Relaxed structures: P63/mmc Er(0001) on Fm-3m CoSi2(111)

13 cells of Er(0001) on 12 of CoSi2(111), with [7-5-20] along [1-21]; the film is strained by +1.1% and +1.1% in the plane and −0.8% along its normal. The learned potential PET-MAD placed the film on the substrate, for up to three pairs of terminations. DFT then relaxed up to 6 Å on each side of the interface, with the rest of the substrate held and the rest of the film rigid, and the same atoms of each slab alone.

The interface (Co48Er65Si96), relaxed in r2SCAN+rVV10:
209
Lattice="0 13.0017 0 -11.2598 -6.5009 0 0 0 38.4" pbc="T T F"
Si -7.512 -4.333 7.263
Si -9.389 -1.082 7.263
Si -5.635 -1.083 7.263
Si -1.882 -1.083 7.263
Si -7.512 2.168 7.263
Si -3.759 2.168 7.263
Si -0.005 2.168 7.263
Si -9.389 5.418 7.263
Si -5.635 5.418 7.263
Si -1.882 5.418 7.263
Si -3.759 8.669 7.263
Si -0.005 8.669 7.263
Co -9.387 -3.252 7.88
Co -5.634 -3.252 7.88
Co -7.511 -0.002 7.88
Co -3.757 -0.002 7.88
Co -0.004 -0.002 7.88
Co -9.387 3.248 7.88
Co -5.634 3.248 7.88
Co -1.881 3.248 7.88
Co -7.511 6.499 7.88
Co -3.757 6.499 7.88
Co -0.004 6.499 7.88
Co -1.881 9.749 7.88
Si -9.387 -5.418 8.657
Si -7.51 -2.167 8.657
Si -3.757 -2.167 8.657
Si -9.387 1.083 8.657
Si -5.634 1.083 8.657
Si -1.88 1.083 8.657
Si -7.51 4.333 8.657
Si -3.757 4.333 8.657
Si -0.004 4.333 8.657
Si -5.634 7.584 8.657
Si -1.88 7.584 8.657
Si -0.004 10.834 8.657
Si -9.386 -3.249 10.18
Si -5.633 -3.249 10.18
Si -7.509 0.001 10.18
Si -3.756 0.002 10.18
Si -0.003 0.002 10.18
Si -9.386 3.252 10.18
Si -5.633 3.252 10.18
Si -1.879 3.252 10.18
Si -7.509 6.502 10.18
Si -3.756 6.502 10.18
Si -0.003 6.502 10.18
Si -1.879 9.753 10.18
Co -9.39 -5.417 10.953
Co -7.513 -2.167 10.953
Co -3.76 -2.167 10.953
Co -9.39 1.084 10.953
Co -5.636 1.084 10.953
Co -1.883 1.084 10.953
Co -7.513 4.334 10.953
Co -3.76 4.334 10.953
Co -0.007 4.334 10.953
Co -5.636 7.585 10.953
Co -1.883 7.585 10.953
Co -0.007 10.835 10.953
Si -7.51 -4.333 11.72
Si -9.387 -1.083 11.72
Si -5.633 -1.083 11.72
Si -1.88 -1.083 11.72
Si -7.51 2.168 11.72
Si -3.757 2.168 11.72
Si -0.004 2.168 11.72
Si -9.387 5.418 11.72
Si -5.633 5.418 11.72
Si -1.88 5.418 11.72
Si -3.757 8.669 11.72
Si -0.004 8.669 11.72
Si -9.405 -5.395 13.251
Si -7.538 -2.167 13.251
Si -3.781 -2.161 13.254
Si -9.399 1.083 13.258
Si -5.653 1.086 13.255
Si -1.889 1.097 13.258
Si -7.529 4.348 13.256
Si -3.766 4.341 13.256
Si -0.009 4.337 13.25
Si -5.656 7.593 13.256
Si -1.889 7.587 13.254
Si -0.017 10.851 13.254
Co -7.535 -4.323 14.029
Co -9.401 -1.084 14.032
Co -5.67 -1.087 14.008
Co -1.901 -1.072 14.007
Co -7.528 2.175 14.016
Co -3.773 2.175 14.015
Co -0.014 2.181 14.032
Co -9.406 5.449 14.009
Co -5.652 5.427 14.015
Co -1.878 5.416 14.011
Co -3.775 8.674 14.007
Co -0.016 8.678 14.008
Si -5.654 -3.252 14.793
Si -9.403 -3.243 14.819
Si -7.533 0.008 14.8
Si -3.796 -0.003 14.759
Si -0.029 0.017 14.795
Si -9.404 3.285 14.76
Si -5.651 3.26 14.779
Si -1.892 3.255 14.8
Si -7.527 6.515 14.799
Si -3.753 6.498 14.759
Si -0.009 6.511 14.795
Si -1.897 9.76 14.767
Si -7.539 -4.326 16.292
Si -9.395 -1.095 16.295
Si -5.697 -1.117 16.273
Si -1.907 -1.096 16.259
Si -7.511 2.19 16.269
Si -3.79 2.172 16.269
Si -0.005 2.184 16.296
Si -5.635 5.404 16.269
Si -1.833 5.397 16.276
Si -9.407 5.487 16.275
Si -3.747 8.669 16.259
Si -0.022 8.693 16.26
Co -11.238 0.008 17.13
Co -7.543 -0.007 17.139
Co -3.83 -0.04 17.058
Co -0.037 0.033 17.129
Co -1.87 3.242 17.139
Co -9.405 3.329 17.06
Co -5.644 3.255 17.117
Co -7.522 6.531 17.14
Co -3.7 6.476 17.059
Co -5.66 9.723 17.126
Co -1.891 9.755 17.093
Co -9.396 -3.247 17.185
Si -2.004 1.029 17.579
Si -9.392 1.213 17.582
Si -5.538 7.521 17.579
Si -5.664 1.065 17.672
Si -3.738 4.332 17.672
Si -7.53 4.366 17.672
Si -1.851 7.59 17.667
Si -3.786 10.804 17.665
Si -0.034 10.871 17.668
Si -9.422 -5.374 17.801
Si -11.227 -2.167 17.804
Si -7.543 -2.199 17.796
Er -7.135 8.37 19.445
Er -5.616 -1.144 19.514
Er -1.973 -1.106 19.48
Er -9.32 -0.599 19.451
Er -0.475 1.981 19.456
Er -7.493 2.227 19.477
Er -3.823 2.16 19.476
Er -11.247 2.254 19.486
Er -9.456 5.428 19.517
Er -5.605 5.374 19.474
Er -1.848 5.47 19.512
Er -3.704 8.611 19.482
Er -9.401 -3.255 20.278
Er -6.647 -0.096 22.54
Er -3 0.672 22.51
Er -9.163 2.284 22.513
Er -5.616 3.259 22.524
Er -2.171 4.032 22.535
Er -8.017 5.833 22.536
Er -4.691 6.798 22.511
Er -1.413 7.71 22.501
Er -3.858 10.372 22.504
Er -0.341 11.155 22.498
Er -10.769 -4.912 22.697
Er -7.237 -3.627 22.687
Er -10.094 -1.205 22.701
Er -9.363 -3.253 25.315
Er -5.898 -2.252 25.315
Er -2.434 -1.252 25.315
Er -8.497 0.248 25.315
Er -5.032 1.248 25.315
Er -1.567 2.248 25.315
Er -11.095 2.748 25.315
Er -7.63 3.748 25.315
Er -4.166 4.748 25.315
Er -0.701 5.749 25.315
Er -10.229 6.249 25.315
Er -6.764 7.249 25.315
Er -3.3 8.249 25.315
Er -10.806 -4.755 28.179
Er -7.342 -3.755 28.179
Er -9.94 -1.255 28.179
Er -6.476 -0.255 28.179
Er -3.011 0.745 28.179
Er -9.074 2.245 28.179
Er -5.609 3.246 28.179
Er -2.145 4.246 28.179
Er -8.208 5.746 28.179
Er -4.743 6.746 28.179
Er -1.279 7.746 28.179
Er -3.877 10.246 28.179
Er -0.413 11.247 28.179
Er -9.353 -3.26 30.928
Er -5.888 -2.26 30.928
Er -2.424 -1.26 30.928
Er -8.487 0.24 30.928
Er -5.022 1.24 30.928
Er -1.557 2.24 30.928
Er -11.085 2.74 30.928
Er -7.62 3.741 30.928
Er -4.156 4.741 30.928
Er -0.691 5.741 30.928
Er -10.219 6.241 30.928
Er -6.754 7.241 30.928
Er -3.29 8.241 30.928

The strained slab of P63/mmc Er(0001) alone (Er65), relaxed in r2SCAN+rVV10:
65
Lattice="0 13.0017 0 -11.2598 -6.5009 0 0 0 25.6" pbc="T T F"
Er -9.372 -3.257 7.366
Er -5.907 -2.257 7.365
Er -2.443 -1.257 7.364
Er -8.506 0.243 7.363
Er -5.041 1.243 7.364
Er -1.576 2.243 7.364
Er -11.104 2.743 7.364
Er -7.64 3.743 7.367
Er -4.175 4.744 7.366
Er -0.711 5.744 7.365
Er -10.238 6.244 7.364
Er -6.774 7.244 7.364
Er -3.309 8.245 7.364
Er -10.807 -4.757 10.053
Er -7.343 -3.757 10.053
Er -9.941 -1.256 10.052
Er -6.477 -0.256 10.052
Er -3.012 0.743 10.052
Er -9.075 2.244 10.052
Er -5.611 3.244 10.053
Er -2.146 4.244 10.052
Er -8.209 5.744 10.052
Er -4.744 6.744 10.052
Er -1.28 7.745 10.053
Er -3.878 10.245 10.053
Er -0.414 11.245 10.052
Er -9.373 -3.253 12.813
Er -5.908 -2.253 12.813
Er -2.443 -1.253 12.813
Er -8.506 0.247 12.813
Er -5.042 1.248 12.813
Er -1.577 2.248 12.813
Er -11.105 2.748 12.813
Er -7.64 3.748 12.813
Er -4.176 4.748 12.813
Er -0.711 5.748 12.813
Er -10.239 6.248 12.813
Er -6.774 7.248 12.813
Er -3.309 8.248 12.813
Er -10.816 -4.756 15.677
Er -7.352 -3.756 15.677
Er -9.95 -1.255 15.677
Er -6.485 -0.255 15.677
Er -3.021 0.745 15.677
Er -9.084 2.245 15.677
Er -5.619 3.245 15.677
Er -2.155 4.245 15.677
Er -8.218 5.745 15.677
Er -4.753 6.746 15.677
Er -1.289 7.746 15.677
Er -3.887 10.246 15.677
Er -0.422 11.246 15.677
Er -9.363 -3.261 18.427
Er -5.898 -2.261 18.427
Er -2.433 -1.26 18.427
Er -8.496 0.24 18.427
Er -5.032 1.24 18.427
Er -1.567 2.24 18.427
Er -11.095 2.74 18.427
Er -7.63 3.74 18.427
Er -4.166 4.74 18.427
Er -0.701 5.74 18.427
Er -10.229 6.24 18.427
Er -6.764 7.241 18.427
Er -3.3 8.241 18.427
